Relaxed structures from a DFT study of interstitial He at the 1/2⟨110⟩ edge dislocation in Ir (Fm-3m)

They can include metastable forms and reference structures, such as a clean host or a free molecule. Learned potentials proposed many of the starting structures, and made any amorphous part.

The defect in the dipole's cell (HeIr744), relaxed in PBEsol with the first 506 atoms held:
745
Lattice="42.242 0 0 0.0701 26.5451 2.3458 0 0 9.383" pbc="T T T"
Ir 2.668 1.22 0.73
Ir 16.853 1.278 0.72
Ir 5.489 1.352 0.706
Ir 8.315 1.439 0.677
Ir 11.181 1.449 0.669
Ir 14.026 1.4 0.69
Ir 28.224 7.383 0.734
Ir 30.926 7.353 0.733
Ir 33.63 7.372 0.733
Ir 36.332 7.435 0.734
Ir 25.526 7.457 0.736
Ir 39.026 7.532 0.736
Ir 22.84 7.565 0.741
Ir 41.702 7.654 0.747
Ir 36.507 0.834 0.788
Ir 39.303 0.955 0.769
Ir 42.103 1.085 0.75
Ir 20.177 7.7 0.76
Ir 2.107 7.796 0.775
Ir 17.555 7.863 0.803
Ir 4.707 7.96 0.83
Ir 7.276 8.044 0.896
Ir 9.841 8.022 0.949
Ir 12.414 8.031 0.931
Ir 14.977 8.009 0.867
Ir 6.8 3.602 1.431
Ir 9.733 3.622 1.377
Ir 12.665 3.618 1.392
Ir 37.836 3.08 1.538
Ir 40.616 3.198 1.523
Ir 1.162 3.329 1.503
Ir 18.383 3.382 1.49
Ir 3.962 3.468 1.474
Ir 15.565 3.534 1.456
Ir 26.924 9.634 1.507
Ir 29.598 9.582 1.502
Ir 32.273 9.576 1.502
Ir 34.949 9.616 1.505
Ir 24.257 9.728 1.515
Ir 37.622 9.698 1.511
Ir 40.283 9.813 1.522
Ir 0.686 9.95 1.541
Ir 21.604 9.854 1.529
Ir 37.472 16.372 1.509
Ir 40.096 16.521 1.542
Ir 35.063 2.984 1.55
Ir 18.97 10.005 1.554
Ir 3.313 10.1 1.57
Ir 5.931 10.223 1.606
Ir 13.737 10.248 1.623
Ir 16.351 10.158 1.589
Ir 8.541 10.271 1.633
Ir 11.137 10.272 1.638
Ir 0.492 16.664 1.564
Ir 3.149 16.787 1.577
Ir 16.514 16.827 1.579
Ir 5.818 16.881 1.584
Ir 8.494 16.936 1.588
Ir 11.169 16.945 1.59
Ir 13.844 16.908 1.586
Ir 8.284 5.759 2.011
Ir 11.192 5.761 1.983
Ir 14.15 5.728 2.069
Ir 17.116 5.632 2.23
Ir 5.264 5.703 2.182
Ir 30.916 5.138 2.314
Ir 25.435 5.249 2.306
Ir 28.178 5.171 2.312
Ir 33.652 5.159 2.313
Ir 36.393 5.227 2.308
Ir 39.138 5.327 2.3
Ir 22.684 5.359 2.296
Ir 41.892 5.447 2.288
Ir 19.923 5.49 2.277
Ir 2.424 5.579 2.26
Ir 33.597 11.81 2.27
Ir 36.253 11.873 2.282
Ir 38.904 11.98 2.296
Ir 41.544 12.115 2.315
Ir 20.355 12.164 2.323
Ir 1.937 12.261 2.339
Ir 38.68 18.671 2.3
Ir 41.312 18.822 2.337
Ir 40.864 25.39 2.347
Ir 1.424 25.523 2.329
Ir 4.221 25.648 2.309
Ir 7.017 25.749 2.291
Ir 15.44 25.696 2.301
Ir 9.823 25.798 2.282
Ir 12.638 25.779 2.285
Ir 17.726 12.317 2.352
Ir 4.569 12.395 2.368
Ir 15.094 12.433 2.383
Ir 7.204 12.476 2.398
Ir 9.835 12.503 2.415
Ir 12.462 12.49 2.409
Ir 1.739 18.95 2.353
Ir 4.428 19.056 2.357
Ir 7.128 19.131 2.358
Ir 15.235 19.091 2.356
Ir 9.832 19.166 2.358
Ir 12.534 19.152 2.358
Ir 38.052 25.254 2.368
Ir 6.901 1.404 3.036
Ir 12.611 1.437 3.022
Ir 9.741 1.451 3.015
Ir 37.904 0.892 3.124
Ir 40.702 1.019 3.105
Ir 1.263 1.153 3.086
Ir 18.266 1.205 3.077
Ir 4.078 1.289 3.065
Ir 15.44 1.345 3.052
Ir 26.874 7.415 3.08
Ir 29.575 7.362 3.079
Ir 32.278 7.357 3.079
Ir 34.981 7.399 3.079
Ir 24.181 7.507 3.083
Ir 37.68 7.48 3.08
Ir 21.505 7.63 3.094
Ir 40.367 7.59 3.086
Ir 0.788 7.722 3.104
Ir 18.86 7.777 3.123
Ir 3.413 7.877 3.145
Ir 37.529 14.145 3.074
Ir 40.161 14.284 3.102
Ir 0.554 14.429 3.126
Ir 3.196 14.561 3.144
Ir 16.465 14.604 3.149
Ir 0.226 21.094 3.146
Ir 2.979 21.211 3.135
Ir 5.723 21.307 3.128
Ir 13.938 21.339 3.125
Ir 8.463 21.368 3.123
Ir 11.2 21.38 3.123
Ir 16.264 7.949 3.179
Ir 5.994 8.019 3.209
Ir 13.695 8.034 3.247
Ir 5.849 14.661 3.157
Ir 8.505 14.715 3.168
Ir 11.159 14.723 3.171
Ir 13.813 14.687 3.163
Ir 39.701 20.963 3.17
Ir 8.557 8.041 3.273
Ir 11.129 8.018 3.297
Ir 8.262 3.624 3.741
Ir 11.193 3.619 3.722
Ir 19.783 3.308 3.849
Ir 2.56 3.398 3.836
Ir 5.374 3.54 3.803
Ir 16.979 3.456 3.82
Ir 14.134 3.597 3.773
Ir 28.261 9.602 3.85
Ir 30.936 9.573 3.847
Ir 33.611 9.59 3.849
Ir 33.677 2.951 3.899
Ir 36.449 3.028 3.89
Ir 39.225 3.137 3.877
Ir 42.009 3.262 3.859
Ir 25.59 9.676 3.856
Ir 36.286 9.652 3.853
Ir 22.928 9.787 3.867
Ir 38.954 9.752 3.861
Ir 20.285 9.927 3.886
Ir 41.608 9.879 3.876
Ir 2.001 10.024 3.9
Ir 17.659 10.085 3.916
Ir 4.623 10.17 3.934
Ir 38.783 16.446 3.872
Ir 41.413 16.594 3.9
Ir 1.818 16.728 3.917
Ir 4.482 16.838 3.927
Ir 7.156 16.914 3.933
Ir 9.832 16.946 3.935
Ir 12.507 16.933 3.934
Ir 15.18 16.873 3.929
Ir 40.962 23.214 3.93
Ir 1.507 23.342 3.911
Ir 4.286 23.459 3.897
Ir 7.058 23.548 3.886
Ir 15.374 23.501 3.892
Ir 9.83 23.593 3.882
Ir 12.601 23.575 3.884
Ir 15.043 10.213 3.953
Ir 7.238 10.257 3.968
Ir 9.84 10.274 3.984
Ir 12.435 10.265 3.979
Ir 38.165 23.075 3.957
Ir 9.744 5.763 4.33
Ir 6.777 5.737 4.43
Ir 12.648 5.752 4.35
Ir 15.676 5.691 4.517
Ir 24.061 5.301 4.647
Ir 37.765 5.274 4.65
Ir 21.305 5.423 4.634
Ir 40.514 5.385 4.641
Ir 1.031 5.513 4.623
Ir 3.833 5.646 4.58
Ir 18.526 5.561 4.604
Ir 34.925 11.836 4.621
Ir 37.58 11.921 4.634
Ir 5.619 25.703 4.646
Ir 14.04 25.745 4.637
Ir 8.418 25.781 4.63
Ir 11.232 25.798 4.628
Ir 29.547 5.148 4.66
Ir 32.284 5.142 4.66
Ir 26.807 5.205 4.655
Ir 35.022 5.188 4.657
Ir 40.225 12.045 4.651
Ir 0.62 12.187 4.672
Ir 19.04 12.241 4.683
Ir 3.253 12.332 4.699
Ir 5.886 12.443 4.729
Ir 16.41 12.382 4.713
Ir 13.778 12.468 4.744
Ir 39.99 18.75 4.668
Ir 0.401 18.888 4.692
Ir 3.081 19.006 4.701
Ir 5.777 19.098 4.703
Ir 13.885 19.127 4.703
Ir 8.48 19.154 4.704
Ir 11.183 19.165 4.704
Ir 39.46 25.323 4.703
Ir 42.266 25.457 4.684
Ir 2.823 25.587 4.665
Ir 16.84 25.638 4.656
Ir 8.52 12.495 4.755
Ir 11.148 12.501 4.761
Ir 42.103 1.085 5.442
Ir 2.668 1.22 5.422
Ir 16.853 1.279 5.411
Ir 5.489 1.353 5.398
Ir 8.315 1.439 5.369
Ir 11.181 1.449 5.36
Ir 14.027 1.4 5.381
Ir 28.224 7.383 5.425
Ir 30.926 7.353 5.424
Ir 33.63 7.372 5.425
Ir 36.332 7.435 5.425
Ir 25.526 7.457 5.427
Ir 39.026 7.532 5.428
Ir 22.84 7.565 5.433
Ir 41.702 7.653 5.439
Ir 36.212 14.091 5.404
Ir 38.845 14.211 5.434
Ir 36.507 0.834 5.479
Ir 39.303 0.955 5.46
Ir 20.177 7.7 5.451
Ir 2.107 7.796 5.467
Ir 17.555 7.863 5.494
Ir 4.706 7.96 5.521
Ir 41.478 14.357 5.46
Ir 1.874 14.498 5.481
Ir 17.789 14.546 5.487
Ir 4.521 14.617 5.497
Ir 7.177 14.694 5.509
Ir 9.832 14.725 5.517
Ir 12.485 14.711 5.514
Ir 15.139 14.652 5.502
Ir 38.296 20.897 5.538
Ir 41.089 21.03 5.501
Ir 1.604 21.155 5.486
Ir 4.352 21.263 5.477
Ir 7.094 21.343 5.471
Ir 15.309 21.3 5.474
Ir 9.832 21.38 5.468
Ir 12.568 21.366 5.469
Ir 7.276 8.044 5.588
Ir 9.841 8.022 5.641
Ir 12.414 8.031 5.622
Ir 14.977 8.009 5.559
Ir 15.564 3.534 6.148
Ir 6.8 3.602 6.122
Ir 9.733 3.622 6.068
Ir 12.665 3.618 6.084
Ir 35.063 2.984 6.241
Ir 37.836 3.08 6.229
Ir 40.616 3.198 6.214
Ir 1.162 3.329 6.194
Ir 18.384 3.381 6.181
Ir 3.962 3.468 6.166
Ir 26.924 9.634 6.198
Ir 29.598 9.582 6.194
Ir 32.273 9.576 6.193
Ir 34.949 9.616 6.197
Ir 24.257 9.728 6.206
Ir 37.622 9.698 6.203
Ir 40.283 9.813 6.213
Ir 0.686 9.95 6.232
Ir 21.604 9.854 6.221
Ir 18.97 10.005 6.245
Ir 37.472 16.372 6.201
Ir 40.096 16.521 6.234
Ir 2.897 23.403 6.249
Ir 5.673 23.508 6.236
Ir 13.988 23.544 6.232
Ir 8.444 23.577 6.229
Ir 11.215 23.592 6.228
Ir 3.313 10.1 6.262
Ir 5.931 10.223 6.298
Ir 13.737 10.248 6.314
Ir 16.351 10.158 6.28
Ir 8.541 10.271 6.324
Ir 11.137 10.272 6.33
Ir 0.492 16.664 6.256
Ir 3.149 16.787 6.269
Ir 16.514 16.827 6.271
Ir 5.818 16.881 6.276
Ir 8.494 16.936 6.28
Ir 11.169 16.945 6.281
Ir 13.844 16.908 6.277
Ir 39.565 23.145 6.288
Ir 0.115 23.28 6.266
Ir 8.284 5.759 6.702
Ir 11.192 5.761 6.675
Ir 14.15 5.728 6.76
Ir 17.116 5.632 6.922
Ir 5.264 5.703 6.873
Ir 30.916 5.138 7.006
Ir 25.435 5.249 6.998
Ir 28.178 5.17 7.004
Ir 33.652 5.159 7.005
Ir 36.393 5.227 7
Ir 39.138 5.327 6.992
Ir 22.684 5.359 6.987
Ir 41.892 5.447 6.98
Ir 19.923 5.49 6.968
Ir 2.424 5.579 6.952
Ir 33.597 11.81 6.962
Ir 36.253 11.873 6.973
Ir 38.904 11.98 6.988
Ir 41.544 12.115 7.006
Ir 20.355 12.164 7.015
Ir 1.936 12.261 7.031
Ir 17.726 12.317 7.043
Ir 38.68 18.671 6.992
Ir 41.312 18.822 7.029
Ir 1.739 18.95 7.044
Ir 4.428 19.056 7.048
Ir 7.128 19.131 7.049
Ir 15.235 19.091 7.048
Ir 9.832 19.166 7.05
Ir 12.534 19.152 7.049
Ir 40.864 25.39 7.039
Ir 1.424 25.523 7.02
Ir 4.221 25.648 7.001
Ir 7.017 25.749 6.983
Ir 15.441 25.696 6.992
Ir 9.823 25.798 6.973
Ir 12.638 25.779 6.977
Ir 4.569 12.395 7.059
Ir 15.094 12.433 7.075
Ir 7.204 12.476 7.089
Ir 9.835 12.503 7.106
Ir 12.462 12.49 7.101
Ir 38.052 25.254 7.06
Ir 15.44 1.345 7.743
Ir 6.901 1.405 7.728
Ir 12.611 1.437 7.714
Ir 9.741 1.451 7.706
Ir 37.904 0.892 7.816
Ir 40.702 1.019 7.797
Ir 1.264 1.153 7.778
Ir 18.266 1.205 7.769
Ir 4.078 1.289 7.756
Ir 26.874 7.415 7.772
Ir 29.575 7.362 7.77
Ir 32.278 7.357 7.77
Ir 34.981 7.399 7.771
Ir 24.181 7.507 7.775
Ir 37.68 7.48 7.772
Ir 21.505 7.63 7.786
Ir 40.367 7.59 7.777
Ir 0.788 7.722 7.796
Ir 18.86 7.777 7.815
Ir 3.413 7.877 7.837
Ir 37.529 14.145 7.766
Ir 40.161 14.284 7.794
Ir 0.554 14.429 7.817
Ir 3.196 14.561 7.835
Ir 16.465 14.604 7.841
Ir 5.849 14.661 7.849
Ir 0.226 21.094 7.838
Ir 2.979 21.211 7.827
Ir 5.723 21.307 7.819
Ir 13.938 21.339 7.817
Ir 8.463 21.368 7.815
Ir 11.2 21.38 7.814
Ir 16.264 7.949 7.87
Ir 5.994 8.019 7.9
Ir 13.695 8.034 7.938
Ir 8.505 14.715 7.86
Ir 11.159 14.723 7.863
Ir 13.813 14.687 7.855
Ir 39.701 20.963 7.862
Ir 8.558 8.041 7.964
Ir 11.129 8.018 7.988
Ir 8.262 3.625 8.433
Ir 11.194 3.619 8.413
Ir 19.783 3.308 8.541
Ir 2.56 3.398 8.527
Ir 5.374 3.54 8.494
Ir 16.979 3.456 8.511
Ir 14.134 3.597 8.465
Ir 28.261 9.602 8.542
Ir 30.935 9.573 8.539
Ir 33.611 9.59 8.54
Ir 25.59 9.676 8.547
Ir 36.286 9.652 8.545
Ir 33.677 2.951 8.591
Ir 36.449 3.028 8.582
Ir 39.225 3.137 8.568
Ir 42.009 3.262 8.551
Ir 22.928 9.787 8.558
Ir 38.954 9.752 8.553
Ir 20.285 9.927 8.577
Ir 41.608 9.879 8.567
Ir 2.001 10.024 8.591
Ir 17.659 10.085 8.608
Ir 4.623 10.17 8.625
Ir 15.043 10.213 8.644
Ir 38.783 16.446 8.564
Ir 41.413 16.594 8.592
Ir 1.818 16.728 8.609
Ir 4.482 16.838 8.619
Ir 7.156 16.914 8.624
Ir 9.832 16.946 8.627
Ir 12.507 16.933 8.625
Ir 15.18 16.873 8.62
Ir 38.165 23.075 8.649
Ir 40.962 23.214 8.622
Ir 1.507 23.342 8.603
Ir 4.286 23.459 8.588
Ir 7.058 23.548 8.577
Ir 15.374 23.501 8.583
Ir 9.83 23.593 8.574
Ir 12.601 23.575 8.575
Ir 7.238 10.257 8.659
Ir 9.84 10.274 8.675
Ir 12.435 10.265 8.671
Ir 9.744 5.764 9.022
Ir 12.648 5.752 9.041
Ir 6.776 5.737 9.122
Ir 15.676 5.691 9.209
Ir 26.807 5.205 9.347
Ir 35.022 5.188 9.348
Ir 24.061 5.301 9.339
Ir 37.765 5.274 9.342
Ir 21.305 5.423 9.326
Ir 40.515 5.385 9.332
Ir 1.031 5.513 9.315
Ir 3.833 5.646 9.271
Ir 18.526 5.561 9.295
Ir 34.925 11.836 9.313
Ir 37.58 11.921 9.326
Ir 40.225 12.045 9.342
Ir 16.84 25.638 9.348
Ir 5.619 25.703 9.337
Ir 14.04 25.745 9.329
Ir 8.418 25.781 9.322
Ir 11.232 25.798 9.319
Ir 29.547 5.148 9.351
Ir 32.284 5.142 9.352
Ir 0.62 12.187 9.363
Ir 19.04 12.241 9.374
Ir 3.253 12.332 9.39
Ir 5.886 12.443 9.421
Ir 16.41 12.382 9.404
Ir 8.52 12.495 9.446
Ir 13.777 12.468 9.436
Ir 39.99 18.75 9.36
Ir 0.401 18.888 9.384
Ir 3.081 19.006 9.393
Ir 5.777 19.098 9.395
Ir 13.885 19.127 9.395
Ir 8.48 19.154 9.395
Ir 11.183 19.165 9.395
Ir 39.46 25.323 9.395
Ir 42.266 25.457 9.375
Ir 2.823 25.587 9.356
Ir 11.148 12.501 9.452
Ir 36.212 14.091 10.096
Ir 38.845 14.211 10.126
Ir 41.478 14.357 10.152
Ir 1.874 14.498 10.172
Ir 17.789 14.546 10.179
Ir 4.521 14.617 10.188
Ir 7.177 14.694 10.201
Ir 9.832 14.725 10.209
Ir 12.485 14.711 10.206
Ir 15.139 14.652 10.194
Ir 38.296 20.897 10.23
Ir 41.089 21.03 10.192
Ir 1.604 21.155 10.178
Ir 4.352 21.263 10.168
Ir 7.094 21.343 10.162
Ir 15.309 21.3 10.166
Ir 9.832 21.38 10.16
Ir 12.568 21.366 10.161
Ir 2.897 23.403 10.941
Ir 5.673 23.508 10.928
Ir 13.988 23.544 10.924
Ir 8.444 23.577 10.92
Ir 11.215 23.592 10.92
Ir 39.565 23.145 10.979
Ir 0.115 23.28 10.957
Ir 19.672 1.137 0.739
Ir 28.091 0.731 0.793
Ir 30.903 0.722 0.811
Ir 25.299 0.844 0.769
Ir 33.722 0.765 0.807
Ir 22.487 0.991 0.752
Ir 26.752 2.991 1.542
Ir 23.977 3.103 1.526
Ir 21.185 3.237 1.511
Ir 29.653 16.247 1.465
Ir 32.249 16.238 1.466
Ir 27.051 16.3 1.488
Ir 34.856 16.267 1.482
Ir 24.425 16.399 1.51
Ir 21.804 16.563 1.544
Ir 29.52 2.93 1.552
Ir 32.295 2.939 1.557
Ir 19.168 16.707 1.564
He 27.166 20.798 2.067
Ir 25.815 18.537 2.249
Ir 28.399 18.502 2.226
Ir 30.966 18.49 2.161
Ir 33.53 18.458 2.2
Ir 28.287 11.822 2.274
Ir 30.941 11.791 2.269
Ir 25.635 11.899 2.287
Ir 22.989 12.017 2.301
Ir 36.093 18.517 2.25
Ir 23.223 18.72 2.304
Ir 20.58 18.862 2.33
Ir 17.916 18.992 2.347
Ir 23.86 25.285 2.344
Ir 21.041 25.442 2.33
Ir 18.236 25.577 2.316
Ir 26.687 25.098 2.356
Ir 29.604 25.087 2.444
Ir 32.44 25.097 2.426
Ir 35.254 25.149 2.403
Ir 29.635 14.019 3.032
Ir 32.262 14.013 3.032
Ir 34.894 14.05 3.048
Ir 29.487 0.708 3.147
Ir 26.697 0.782 3.127
Ir 35.121 0.797 3.145
Ir 23.897 0.912 3.104
Ir 21.079 1.065 3.091
Ir 27.002 14.074 3.055
Ir 24.368 14.182 3.08
Ir 21.738 14.328 3.106
Ir 19.106 14.476 3.129
Ir 24.784 20.832 3.105
Ir 22.089 21.005 3.104
Ir 19.396 21.141 3.123
Ir 16.664 21.255 3.125
Ir 32.325 0.745 3.161
Ir 36.89 20.835 3.236
Ir 33.965 20.768 3.394
Ir 31.085 20.746 3.493
Ir 28.345 20.73 3.709
Ir 28.355 16.25 3.822
Ir 30.949 16.24 3.809
Ir 33.552 16.244 3.818
Ir 25.739 16.344 3.843
Ir 36.164 16.312 3.841
Ir 30.901 2.922 3.898
Ir 25.366 3.042 3.88
Ir 28.135 2.955 3.893
Ir 22.583 3.167 3.864
Ir 23.12 16.489 3.876
Ir 20.49 16.639 3.9
Ir 17.842 16.77 3.918
Ir 26.589 22.884 3.922
Ir 23.729 23.121 3.923
Ir 20.92 23.269 3.907
Ir 18.143 23.393 3.897
Ir 35.366 22.955 4.004
Ir 29.671 22.931 4.108
Ir 32.494 22.914 4.051
Ir 29.68 18.504 4.537
Ir 32.25 18.464 4.523
Ir 29.614 11.802 4.615
Ir 32.268 11.795 4.615
Ir 26.96 11.852 4.627
Ir 24.31 11.954 4.639
Ir 27.115 18.488 4.565
Ir 34.811 18.474 4.57
Ir 24.547 18.648 4.625
Ir 37.383 18.587 4.624
Ir 21.671 12.088 4.657
Ir 21.912 18.795 4.665
Ir 19.254 18.93 4.686
Ir 16.577 19.044 4.698
Ir 28.105 25.046 4.734
Ir 25.293 25.193 4.697
Ir 36.658 25.197 4.73
Ir 22.444 25.367 4.681
Ir 19.636 25.511 4.668
Ir 31.037 25.096 4.798
Ir 33.847 25.113 4.762
Ir 22.487 0.991 5.444
Ir 19.673 1.137 5.43
Ir 28.318 14.04 5.388
Ir 30.947 14.014 5.376
Ir 33.577 14.025 5.384
Ir 25.686 14.122 5.413
Ir 23.055 14.258 5.44
Ir 23.482 20.937 5.444
Ir 28.093 0.733 5.485
Ir 30.894 0.709 5.497
Ir 25.298 0.839 5.459
Ir 33.726 0.766 5.502
Ir 20.423 14.402 5.463
Ir 26.219 20.756 5.459
Ir 20.759 21.078 5.46
Ir 18.031 21.2 5.47
Ir 35.408 20.797 5.663
Ir 32.529 20.747 5.799
Ir 29.729 20.76 5.896
Ir 29.518 2.93 6.242
Ir 32.287 2.929 6.243
Ir 26.752 2.989 6.233
Ir 23.977 3.102 6.218
Ir 21.185 3.237 6.202
Ir 29.652 16.247 6.16
Ir 32.249 16.237 6.158
Ir 27.05 16.298 6.177
Ir 34.856 16.267 6.173
Ir 24.433 16.411 6.205
Ir 21.807 16.564 6.234
Ir 19.527 23.332 6.245
Ir 16.756 23.452 6.24
Ir 19.169 16.707 6.255
Ir 27.967 22.782 6.334
Ir 25.143 23.029 6.284
Ir 36.769 23.009 6.323
Ir 22.313 23.196 6.254
Ir 31.123 22.92 6.433
Ir 33.929 22.927 6.38
Ir 25.831 18.55 6.944
Ir 28.39 18.51 6.892
Ir 30.966 18.48 6.866
Ir 33.53 18.457 6.892
Ir 36.094 18.516 6.942
Ir 28.287 11.821 6.966
Ir 30.941 11.791 6.96
Ir 25.635 11.899 6.978
Ir 22.99 12.017 6.992
Ir 23.224 18.721 6.988
Ir 20.583 18.863 7.02
Ir 17.918 18.992 7.038
Ir 23.852 25.286 7.034
Ir 21.041 25.441 7.019
Ir 18.236 25.577 7.008
Ir 29.539 25.028 7.094
Ir 26.707 25.108 7.058
Ir 32.448 25.103 7.128
Ir 35.252 25.147 7.093
Ir 29.635 14.015 7.725
Ir 32.261 14.014 7.724
Ir 27.001 14.077 7.744
Ir 34.894 14.05 7.74
Ir 29.495 0.718 7.84
Ir 32.317 0.737 7.846
Ir 26.694 0.779 7.817
Ir 35.121 0.797 7.837
Ir 23.895 0.915 7.797
Ir 21.079 1.065 7.783
Ir 24.368 14.184 7.773
Ir 21.736 14.322 7.796
Ir 19.105 14.476 7.82
Ir 24.791 20.834 7.753
Ir 22.103 21.006 7.799
Ir 19.398 21.141 7.815
Ir 16.664 21.255 7.816
Ir 36.882 20.835 7.929
Ir 33.952 20.768 8.087
Ir 31.077 20.746 8.189
Ir 28.168 20.747 8.25
Ir 30.949 16.243 8.502
Ir 33.551 16.244 8.51
Ir 25.739 16.336 8.537
Ir 28.354 16.254 8.509
Ir 36.164 16.311 8.533
Ir 30.906 2.925 8.592
Ir 25.366 3.042 8.571
Ir 28.135 2.952 8.587
Ir 22.583 3.169 8.556
Ir 23.116 16.487 8.563
Ir 20.489 16.637 8.591
Ir 17.842 16.77 8.609
Ir 23.716 23.121 8.608
Ir 20.919 23.267 8.594
Ir 18.143 23.394 8.588
Ir 26.617 22.916 8.659
Ir 35.361 22.956 8.693
Ir 29.598 22.888 8.756
Ir 32.497 22.913 8.767
Ir 29.667 18.513 9.21
Ir 32.247 18.47 9.218
Ir 29.614 11.802 9.308
Ir 32.268 11.795 9.306
Ir 26.96 11.853 9.317
Ir 24.31 11.954 9.33
Ir 21.671 12.087 9.349
Ir 27.118 18.478 9.278
Ir 34.811 18.474 9.261
Ir 24.527 18.632 9.307
Ir 37.382 18.587 9.315
Ir 21.904 18.792 9.354
Ir 19.251 18.93 9.377
Ir 16.575 19.044 9.388
Ir 28.123 25.062 9.428
Ir 25.281 25.187 9.386
Ir 36.657 25.197 9.421
Ir 22.445 25.367 9.373
Ir 19.637 25.511 9.36
Ir 31.003 25.08 9.459
Ir 33.851 25.114 9.457
Ir 26.035 20.716 9.976
Ir 28.318 14.043 10.078
Ir 30.946 14.015 10.068
Ir 33.576 14.025 10.076
Ir 25.687 14.119 10.107
Ir 23.053 14.256 10.13
Ir 23.431 20.931 10.148
Ir 20.423 14.402 10.154
Ir 20.738 21.075 10.152
Ir 18.022 21.201 10.162
Ir 35.412 20.799 10.354
Ir 29.701 20.748 10.544
Ir 32.535 20.756 10.5
Ir 22.308 23.196 10.948
Ir 19.531 23.333 10.937
Ir 16.756 23.453 10.931
Ir 25.132 23.016 10.973
Ir 36.771 23.01 11.014
Ir 31.051 22.915 11.106
Ir 33.941 22.93 11.076
Ir 28.242 22.959 11.098
